Relaxed structures: amorphous Co55Fe29Ta16

A learned potential made each cell by melting and quenching, and DFT then relaxed it at 0 K.

A cell of the glass, with its volume free (Co54Fe29Ta16), relaxed in r2SCAN:
99
Lattice="10.6845 0 0 0 10.6845 0 0 0 10.6845" pbc="T T T"
Co 9.09 8.84 0.24
Fe 3.404 5.709 0.295
Co 4.428 3.354 0.456
Co 7.977 4.44 0.461
Co 4.004 9.947 0.537
Co 9.715 0.322 0.688
Fe 5.034 7.544 0.688
Co 1.487 3.706 1.04
Co 6.599 2.807 1.125
Co 6.46 9.321 1.115
Fe 2.405 8.033 1.217
Co 7.61 0.644 1.365
Co 7.603 6.861 1.399
Co 0.014 7.589 1.378
Co 9.964 5.353 1.591
Fe 5.66 5.272 1.723
Co 0.899 1.316 1.76
Ta 9.619 2.778 1.776
Fe 5.195 0.778 1.982
Co 1.495 5.838 2.169
Fe 3.06 2.089 2.281
Co 0.354 9.659 2.271
Co 2.626 10.368 2.355
Co 3.451 4.383 2.464
Fe 8.562 9.099 2.511
Co 3.85 6.737 2.627
Co 4.486 9.095 2.871
Co 7.606 2.133 3.132
Ta 7.855 4.792 3.102
Fe 5.377 2.941 3.232
Co 1.176 3.373 3.323
Co 9.316 7.086 3.327
Fe 6.391 7.572 3.343
Co 9.349 0.407 3.44
Co 6.747 10.305 3.439
Co 1.779 7.95 3.534
Fe 10.425 5.033 4.026
Co 4.145 0.8 4.069
Ta 1.303 0.899 4.234
Fe 9.538 2.595 4.52
Ta 5.2 5.226 4.467
Ta 2.358 5.543 4.513
Co 0.032 9.179 4.549
Fe 3.223 2.958 4.566
Co 3.938 7.663 4.779
Co 7.046 3.592 5.127
Co 2.612 9.635 5.104
Co 7.708 6.175 5.165
Ta 7.412 1.071 5.313
Ta 8.167 8.863 5.349
Ta 5.296 9.73 5.36
Fe 10.076 6.97 5.577
Fe 0.899 3.01 5.745
Fe 10.09 0.531 5.948
Co 5.159 2.389 5.99
Fe 5.921 7.307 6.07
Co 1.783 7.695 6.166
Ta 9.136 4.463 6.276
Fe 3.333 0.877 6.379
Fe 1.053 5.43 6.431
Co 3.82 6.183 6.674
Ta 3.105 3.824 6.947
Fe 10.439 9.012 6.903
Ta 6.103 4.812 7.206
Fe 7.504 2.616 7.344
Co 3.909 8.788 7.284
Co 8.3 0.093 7.441
Co 9.769 2.171 7.611
Co 6.679 8.908 7.597
Fe 7.756 6.668 7.693
Ta 5.816 0.614 7.886
Co 1.731 9.398 7.984
Ta 1.548 1.416 8.079
Co 0.489 3.915 8.1
Ta 10.38 6.392 8.133
Fe 2.368 6.312 8.508
Fe 5.056 7.083 8.576
Fe 8.877 8.556 8.553
Co 4.06 2.328 8.686
Fe 8.381 4.469 8.742
Fe 10.124 10.607 8.902
Co 3.515 10.68 8.901
Co 4.289 4.807 8.983
Co 6.137 3.186 9.274
Co 5.314 9.307 9.488
Fe 2.257 3.738 9.588
Co 0.451 8.145 9.635
Co 3.104 8.244 9.656
Ta 8.273 1.932 9.789
Co 7.53 10.222 9.757
Co 7.061 7.812 9.916
Fe 6.338 5.55 10.011
Fe 0.319 2.02 10.159
Co 10.191 4.18 10.196
Co 9.059 6.46 10.228
Co 5.539 1.009 10.362
Co 1.022 5.957 10.48
Ta 1.44 10.215 10.567
Co 2.84 1.577 10.67

A cell of the glass, with its volume free (Co56Fe29Ta16), relaxed in r2SCAN:
101
Lattice="10.7535 0 0 0 10.7535 0 0 0 10.7535" pbc="T T T"
Fe 5.227 4.968 0.037
Co 0.378 2.853 0.107
Co 9.941 6.999 0.1
Co 0.565 0.19 0.407
Co 7.226 1.576 0.431
Fe 2.875 3.924 0.692
Fe 4.887 0.342 0.813
Fe 4.131 8.788 0.847
Co 9.685 4.841 0.944
Fe 5.002 2.749 1.007
Ta 3.116 6.504 0.971
Co 6.153 6.795 1.414
Co 2.579 10.55 1.467
Ta 7.226 4.155 1.552
Fe 6.437 9.299 1.56
Fe 8.582 10.421 1.709
Co 10.69 8.965 1.791
Ta 9.441 2.213 1.936
Co 1.621 1.877 2.03
Ta 8.528 7.137 2.034
Fe 0.517 6.694 2.066
Fe 4.677 5.122 2.383
Ta 0.837 4.2 2.489
Fe 2.344 8.516 2.511
Co 6.674 1.259 2.61
Fe 0.104 0.263 2.879
Fe 3.966 1.498 3.022
Co 3.144 3.694 3.198
Co 9.156 4.863 3.236
Co 4.474 10.016 3.152
Ta 4.702 7.552 3.306
Co 5.469 3.344 3.531
Co 2.415 6.285 3.583
Fe 6.785 5.577 3.736
Co 7.092 8.048 3.748
Fe 7.748 3.046 3.938
Fe 9.26 9.247 3.95
Co 2.242 10.418 3.979
Co 0.703 8.141 4.077
Co 6.536 10.209 4.167
Co 8.521 0.715 4.394
Co 1.842 1.88 4.389
Co 0.125 5.856 4.479
Ta 10.212 2.749 4.86
Co 8.896 6.926 4.861
Fe 6.009 1.631 5.013
Co 1.797 4.242 5.075
Ta 4.241 5.42 5.114
Co 0.137 10.733 5.138
Co 2.925 8.605 5.308
Co 3.858 2.751 5.432
Fe 4.026 0.305 5.54
Fe 8.446 4.818 5.592
Co 5.285 8.648 5.568
Co 6.263 4.069 5.747
Fe 6.556 6.733 5.858
Co 1.94 6.592 5.976
Co 7.885 8.928 5.951
Co 8.008 2.336 6.265
Ta 10.525 8.349 6.326
Fe 1.345 2.342 6.646
Ta 10.719 5.023 6.841
Fe 1.789 10.598 6.788
Ta 6.49 0.016 6.957
Ta 9.575 0.455 7.125
Fe 3.14 4.391 7.117
Co 4.047 7.057 7.221
Co 5.591 2.555 7.351
Co 4.172 9.626 7.481
Fe 8.449 6.623 7.579
Co 1.974 8.436 7.666
Co 3.303 1.605 7.812
Fe 8.053 4.115 7.933
Fe 6.35 8.149 7.904
Ta 5.761 5.317 7.998
Co 10.034 2.804 8.106
Co 8.712 8.972 8.117
Co 1.625 6.247 8.313
Co 7.678 1.734 8.549
Co 10.484 7.429 8.734
Co 0.304 9.776 8.712
Co 0.958 1.203 8.863
Ta 1.634 3.666 8.941
Co 5.207 1.109 9.337
Fe 4.209 3.305 9.264
Co 10.033 5.033 9.276
Co 3.484 5.536 9.368
Co 3.387 7.877 9.39
Ta 2.828 10.304 9.54
Co 6.474 3.332 9.711
Co 5.285 9.411 9.652
Ta 7.455 10.357 9.749
Co 5.47 7.062 9.902
Fe 9.558 1.087 10.001
Fe 7.759 5.664 10.075
Co 8.744 3.276 10.217
Co 7.594 7.992 10.396
Co 9.681 9.259 10.447
Fe 2.813 1.749 10.652
Co 1.097 5.477 10.726
Co 1.385 8.31 10.697

A cell of the glass, with its volume free (Co54Fe29Ta16), relaxed in r2SCAN:
99
Lattice="10.6778 0 0 0 10.6778 0 0 0 10.6778" pbc="T T T"
Co 0.639 1.603 0.001
Fe 8.019 3.952 0.246
Fe 1.634 8.069 0.211
Co 5.326 0.533 0.533
Co 7.55 6.417 0.566
Co 6.372 8.542 0.559
Co 7.809 10.361 0.586
Co 1.722 5.368 0.714
Ta 10.465 9.939 0.672
Co 9.116 1.632 0.774
Co 10.392 3.689 0.94
Fe 4.019 4.602 0.959
Fe 3.99 8.994 1.149
Co 2.005 3.115 1.328
Fe 2.326 0.507 1.373
Fe 5.155 6.83 1.709
Ta 8.724 8.167 1.849
Fe 6.824 1.803 1.917
Co 4.364 2.335 1.988
Ta 6.435 4.58 2.039
Co 0.354 7.143 2.01
Co 8.959 5.415 2.209
Co 2.769 6.682 2.292
Co 1.978 9.062 2.31
Co 0.129 1.594 2.479
Co 8.802 3.009 2.737
Ta 6.242 9.668 2.688
Fe 8.735 0.314 2.804
Co 4.018 0.157 2.91
Ta 0.542 4.752 3.116
Co 10.537 9.322 3.235
Ta 3.671 4.418 3.363
Fe 6.976 7.066 3.365
Fe 2.146 2.124 3.456
Fe 3.992 8.119 3.699
Co 6.095 3.119 3.965
Co 9.602 6.884 3.972
Fe 1.343 7.544 4.164
Co 6.401 0.817 4.275
Co 8.431 9.169 4.284
Co 5.794 5.439 4.454
Ta 1.954 10.298 4.498
Ta 8.248 4.642 4.566
Co 10.376 2.907 4.812
Co 10.093 0.27 4.928
Ta 4.082 1.916 5.095
Co 8.212 1.907 5.082
Co 4.467 9.955 5.084
Fe 2.82 6.107 5.191
Fe 1.973 3.742 5.253
Fe 6.457 8.896 5.31
Co 7.87 7.044 5.618
Fe 10.358 8.461 5.622
Fe 10.656 5.541 5.689
Co 5.018 7.177 5.719
Co 1.431 1.523 5.916
Co 4.347 4.408 5.921
Fe 2.878 8.45 6.12
Co 6.378 2.97 6.324
Fe 5.997 0.398 6.551
Fe 9.869 1.483 6.884
Co 8.744 3.917 6.892
Co 6.564 5.337 6.922
Ta 8.451 9.778 6.909
Co 1.139 7.213 6.965
Co 0.479 3.463 7.054
Fe 0.663 10.04 7.192
Ta 3.181 0.215 7.321
Co 2.186 5.049 7.297
Co 9.257 7.169 7.403
Co 4.942 9.073 7.351
Fe 2.898 2.811 7.481
Co 7.707 1.502 7.638
Co 6.676 7.541 7.706
Fe 4.047 6.514 7.756
Co 4.851 3.864 8.053
Co 10.47 5.378 8.136
Co 1.059 1.526 8.381
Co 5.278 1.55 8.494
Co 7.032 3.544 8.618
Co 2.65 8.461 8.55
Co 8.173 5.613 8.82
Co 0.081 8.427 8.849
Fe 6.54 10.169 8.979
Co 9.443 0.184 9.105
Ta 9.524 2.945 9.169
Fe 1.628 6.4 9.151
Fe 1.163 3.847 9.509
Fe 3.318 4.648 9.479
Fe 5.084 8.166 9.488
Ta 8.324 8.271 9.584
Co 1.626 10.318 9.591
Co 3.985 10.206 9.676
Ta 5.831 5.652 9.805
Fe 7.287 1.597 10.007
Ta 3.233 2.029 10.01
Co 3.563 6.809 10.548
Co 5.538 3.109 10.59
Ta 10.056 6.06 10.6

A cell of the glass, with its volume free (Co56Fe29Ta16), relaxed in r2SCAN:
101
Lattice="10.7479 0 0 0 10.7479 0 0 0 10.7479" pbc="T T T"
Fe 3.361 0.516 0.149
Fe 6.879 4.917 0.239
Fe 4.79 3.679 0.349
Ta 6.149 7.763 0.418
Fe 7.194 10.411 0.452
Ta 7.677 2.249 0.641
Co 8.683 8.688 0.82
Co 2.692 2.657 0.94
Co 10.478 2.585 1.122
Co 10.23 6.911 1.082
Fe 0.636 4.863 1.212
Co 0.22 9.144 1.175
Co 1.043 0.702 1.292
Co 5.083 9.962 1.341
Fe 8.961 4.593 1.545
Fe 2.962 5.336 1.56
Co 2.531 9.45 1.578
Co 3.832 7.599 1.741
Fe 5.119 1.659 1.76
Co 5.372 5.698 1.901
Co 9.334 0.133 1.96
Co 7.864 6.669 2.05
Co 1.522 7.347 2.446
Co 6.692 3.611 2.527
Fe 3.067 0.682 2.697
Co 4.262 3.838 2.765
Co 7.366 9.31 2.79
Co 7.001 0.868 2.888
Co 8.856 2.379 2.959
Co 2.211 2.884 3.145
Co 5.647 7.822 3.087
Co 9.562 8.525 3.232
Co 10.153 6.258 3.257
Fe 10.628 3.861 3.365
Co 0.327 1.58 3.541
Co 1.735 5.2 3.638
Ta 0.938 9.929 3.56
Fe 4.957 10.203 3.639
Co 8.446 4.699 3.895
Co 3.662 6.454 3.984
Co 3.172 8.815 4.086
Co 9.044 0.296 4.228
Fe 5.029 2.017 4.151
Co 7.648 7.06 4.281
Ta 5.961 5.278 4.421
Co 1.042 7.491 4.739
Ta 7.301 2.601 5.007
Fe 3.701 3.874 5.054
Fe 6.516 0.172 5.175
Ta 2.919 1.018 5.283
Co 7.962 9.118 5.272
Co 1.386 3.226 5.369
Co 10.653 5.262 5.351
Fe 5.378 8.049 5.371
Fe 9.773 2.773 5.495
Fe 9.483 7.26 5.601
Co 10.307 9.441 5.623
Co 0.355 0.873 5.853
Co 2.192 5.545 5.921
Co 1.849 9.614 6.112
Co 3.139 7.671 6.199
Ta 8.331 4.985 6.395
Co 8.67 0.538 6.495
Co 4.551 5.802 6.486
Co 4.26 9.808 6.58
Fe 5.912 3.954 6.839
Fe 7.184 7.242 6.8
Ta 5.275 1.513 7.177
Fe 6.555 9.561 7.17
Co 3.165 3.781 7.297
Ta 0.673 7.398 7.326
Co 1.841 1.928 7.512
Fe 8.087 2.869 7.544
Ta 0.412 4.235 7.567
Fe 9.062 9.08 7.553
Co 10.12 1.785 8.026
Fe 0.496 10.346 7.974
Co 9.125 6.596 8.124
Co 2.655 6.13 8.243
Ta 4.861 7.606 8.273
Co 2.47 8.717 8.308
Fe 3.161 0.187 8.389
Ta 7.569 0.696 8.732
Fe 6.865 5.768 8.728
Co 4.722 4.758 8.764
Co 3.792 2.422 9.228
Co 6.458 3.204 9.208
Fe 7.581 8.481 9.235
Fe 5.418 9.947 9.282
Co 0.173 5.843 9.492
Fe 1.286 1.699 9.744
Ta 9.394 3.687 9.722
Fe 10.242 8.367 9.652
Ta 2.24 4.299 9.833
Co 1.52 9.933 10.106
Co 5.509 1.25 10.197
Ta 9.81 0.316 10.256
Co 4.257 6.199 10.424
Co 8.556 6.459 10.367
Co 3.767 8.811 10.357
Ta 1.869 7.247 10.537
